Relaxed surfaces of Cu2CdSiSeS3 (Cm)

Miller indices refer to the conventional cell with roughly a = 7.8 Å, b = 7.8 Å, c = 6.5 Å, beta = 126.0°. A slab's termination, or an adsorbate's site, needn't be the most stable one. Unless it was free, the lattice is the bulk crystal's, which may come from another functional.

A (010) slab with H added as an adsorbate (3 Cd, 6 Cu, 1 H, 9 S, 3 Se and 3 Si atoms, net moment 0.9 μB), relaxed in r2SCAN with the first 14 atoms held:
25
Lattice="6.4722 0 0 -1.8214 6.2892 0 0 0 25.8631" pbc="T T F"
S 2.294 0.794 5.865
Cu 0.328 0.493 6.588
Se 1.535 4.071 7.537
Si 3.035 0.055 7.648
S 5.13 0.673 7.875
Cd -0.695 3.072 8.204
S 2.076 0.806 9.46
Cu 4.608 6.251 9.617
Cu 2.109 3.131 9.701
S 4.301 3.999 10.001
Se 5.517 0.952 11.682
Si 5.404 3.235 11.682
S 1.035 3.73 11.682
Cd 1.242 6.281 11.682
S 4.335 3.989 13.375
Cu 2.199 3.089 13.588
Cu 4.529 6.283 13.782
S 2.033 0.79 13.859
S 5.099 0.731 15.575
Si 1.224 6.259 15.617
Cd 5.314 3.31 15.731
Se 1.413 3.987 15.664
Cu -1.594 5.892 16.709
H 4.328 4.402 16.888
S 2.031 0.657 17.308

A (010) slab with H added as an adsorbate (3 Cd, 6 Cu, 1 H, 9 S, 3 Se and 3 Si atoms), relaxed in r2SCAN with the first 14 atoms held:
25
Lattice="6.4722 0 0 -1.8214 6.2892 0 0 0 25.8631" pbc="T T F"
S 2.294 0.794 5.865
Cu 0.328 0.493 6.588
Se 1.535 4.071 7.537
Si 3.035 0.055 7.648
S 5.13 0.673 7.875
Cd -0.695 3.072 8.204
S 2.076 0.806 9.46
Cu 4.608 6.251 9.617
Cu 2.109 3.131 9.701
S 4.301 3.999 10.001
Se 5.517 0.952 11.682
Si 5.404 3.235 11.682
S 1.035 3.73 11.682
Cd 1.242 6.281 11.682
S 4.34 4.009 13.364
Cu 2.298 2.991 13.479
Cu 6.269 0.022 13.863
S 1.981 0.764 13.895
Se 1.236 4.051 15.437
S 5.017 0.894 15.61
Si 3.008 0.133 15.685
Cd 4.869 3.596 15.964
Cu -1.633 6.168 16.598
H 1.903 3.799 16.727
S 2.069 0.57 17.463

A (010) slab (3 Cd, 6 Cu, 9 S, 3 Se and 3 Si atoms), relaxed in HSE06+D4 with the first 14 atoms held:
24
Lattice="6.4722 0 0 -1.8214 6.2892 0 0 0 25.8631" pbc="T T F"
S 2.294 0.794 5.865
Cu 0.328 0.493 6.588
Se 1.535 4.071 7.537
Si 3.035 0.055 7.648
S 5.13 0.673 7.875
Cd -0.695 3.072 8.204
S 2.076 0.806 9.46
Cu 4.608 6.251 9.617
Cu 2.109 3.131 9.701
S 4.301 3.999 10.001
Se 5.517 0.952 11.682
Si 5.404 3.235 11.682
S 1.035 3.73 11.682
Cd 1.242 6.281 11.682
S 4.317 3.981 13.359
Cu 2.134 3.111 13.647
Cu 4.616 6.24 13.706
S 2.088 0.788 13.876
Cd -0.686 3.067 15.142
S 5.134 0.677 15.459
Si 3.056 0.055 15.67
Se 1.534 4.081 15.805
Cu 0.319 0.461 16.788
S 2.32 0.811 17.439

A (010) slab with H added as an adsorbate (3 Cd, 6 Cu, 1 H, 9 S, 3 Se and 3 Si atoms, net moment 1 μB), relaxed in HSE06+D4 with the first 14 atoms held:
25
Lattice="6.4722 0 0 -1.8214 6.2892 0 0 0 25.8631" pbc="T T F"
S 2.294 0.794 5.865
Cu 0.328 0.493 6.588
Se 1.535 4.071 7.537
Si 3.035 0.055 7.648
S 5.13 0.673 7.875
Cd -0.695 3.072 8.204
S 2.076 0.806 9.46
Cu 4.608 6.251 9.617
Cu 2.109 3.131 9.701
S 4.301 3.999 10.001
Se 5.517 0.952 11.682
Si 5.404 3.235 11.682
S 1.035 3.73 11.682
Cd 1.242 6.281 11.682
S 4.331 3.984 13.36
Cu 2.18 3.093 13.59
Cu 4.532 6.284 13.73
S 2.048 0.778 13.854
S 5.097 0.76 15.534
Cd 5.394 3.333 15.583
Si 1.251 6.256 15.556
Se 1.462 4.007 15.706
Cu -1.588 5.968 16.677
H 4.386 4.455 16.767
S 2.055 0.649 17.281
